Relaxed structures: Zn0.6875Cd0.3125Se/Cd0.75Mg0.25Se on CdS0.8125Se0.1875(001)

Each layer is strained to the substrate's lattice, and an alloy is one quasirandom cell.

Bulk Cd0.75Mg0.25Se, strained in its (001) plane (12 Cd, 4 Mg and 16 Se atoms), relaxed in r2SCAN+rVV10:
32
Lattice="8.358 0 0 0 8.358 0 0 0 12.5897" pbc="T T T"
Cd 4.175 0.011 0.757
Cd 8.351 0.011 0.772
Cd 0.002 4.166 0.797
Mg 4.193 4.157 0.762
Se 2.157 4.175 2.316
Se 6.212 4.178 2.328
Se 2.091 0.002 2.363
Se 6.257 0 2.368
Cd 2.112 2.104 3.948
Cd 6.234 2.101 3.948
Cd 2.118 6.252 3.949
Cd 6.231 6.256 3.95
Se 8.352 2.09 5.504
Se 8.352 6.259 5.508
Se 4.175 2.098 5.599
Se 4.178 6.289 5.611
Mg 4.19 0.025 7.099
Mg 4.202 4.19 7.068
Cd 8.349 4.173 7.116
Cd 8.346 8.355 7.108
Se 2.141 0.005 8.626
Se 2.156 4.178 8.606
Se 6.213 0.046 8.667
Se 6.211 4.121 8.655
Cd 2.115 2.099 10.231
Mg 6.267 2.087 10.209
Cd 2.101 6.261 10.213
Cd 6.24 6.258 10.204
Se 8.315 2.094 11.742
Se 4.247 2.137 11.788
Se 4.173 6.212 11.841
Se 8.35 6.262 11.781

A superlattice of the two layers (25 Cd, 5 Mg, 48 Se and 18 Zn atoms), relaxed in r2SCAN:
96
Lattice="8.358 0 0 0 8.358 0 0 0 35.7943" pbc="T T T"
Cd 4.182 0.002 0.706
Zn 4.181 4.188 0.748
Zn 8.355 4.186 0.74
Zn 8.355 8.354 0.691
Se 2.084 4.188 2.094
Se 6.272 4.192 2.111
Se 6.392 8.346 2.147
Se 1.966 8.354 2.129
Zn 2.049 2.093 3.434
Zn 6.305 2.09 3.445
Zn 2.051 6.27 3.455
Zn 6.306 6.268 3.491
Se 4.17 1.984 4.702
Se 0.004 2.103 4.825
Se 4.157 6.37 4.751
Se 0.022 6.259 4.874
Zn 0.014 0.022 6.192
Zn 4.148 0.018 6.182
Zn 0.014 4.161 6.195
Cd 4.135 4.157 6.202
Se 6.26 0.004 7.489
Se 2.082 0.108 7.593
Se 6.377 4.175 7.579
Se 1.954 4.065 7.685
Zn 2.041 2.069 9.124
Cd 6.315 2.065 9.141
Cd 2.039 6.288 9.109
Cd 6.321 6.292 9.126
Se 4.065 2.186 10.529
Se 4.176 6.161 10.638
Se 0.11 2.048 10.682
Se 0.005 6.282 10.788
Cd 4.158 0.027 12.048
Zn 0.016 4.14 12.043
Zn 4.158 4.145 12.025
Zn 0.021 0.011 12.104
Se 6.264 4.148 13.366
Se 2.091 4.165 13.41
Se 1.999 0.002 13.55
Se 6.359 0.016 13.501
Zn 2.081 2.122 14.813
Zn 6.281 2.12 14.797
Zn 2.08 6.227 14.796
Zn 6.278 6.229 14.754
Se 8.355 2.12 16.141
Se 4.186 2.15 16.126
Se 4.19 6.199 16.1
Se 8.346 6.234 16.115
Mg 4.184 4.182 17.689
Cd -0.001 8.349 17.7
Cd 4.181 8.346 17.656
Cd 0 4.185 17.776
Se 2.174 4.187 19.264
Se 6.188 4.184 19.265
Se 2.107 8.349 19.289
Se 6.253 8.353 19.288
Cd 2.127 2.097 20.878
Cd 6.229 2.096 20.879
Cd 2.129 6.26 20.902
Cd 6.23 6.262 20.891
Se 8.357 2.094 22.431
Se 4.18 2.094 22.545
Se 8.352 6.262 22.451
Se 4.187 6.275 22.565
Mg 4.195 0.013 24.03
Cd 8.347 0.006 24.049
Mg 4.198 4.178 24.026
Cd 8.347 4.171 24.06
Se 2.154 0.007 25.559
Se 6.208 0.057 25.607
Se 6.208 4.12 25.607
Se 2.155 4.179 25.556
Cd 2.125 2.094 27.178
Mg 6.251 2.088 27.163
Cd 2.118 6.272 27.161
Cd 6.237 6.269 27.15
Se 8.312 2.081 28.671
Se 8.356 6.287 28.717
Se 4.247 2.14 28.759
Se 4.18 6.224 28.811
Cd 4.185 0.019 30.34
Cd 8.356 0.02 30.325
Cd -0.001 4.17 30.289
Mg 4.187 4.165 30.321
Se 2.128 4.173 31.837
Se 6.236 4.18 31.848
Se 2.084 0.012 31.944
Se 6.279 0.008 31.954
Cd 2.059 2.135 33.515
Cd 6.297 2.135 33.513
Cd 2.063 6.23 33.497
Cd 6.295 6.232 33.507
Se 4.18 2.224 35.084
Se 4.177 6.146 35.072
Se 8.355 2.108 35.173
Se 0.002 6.253 35.156
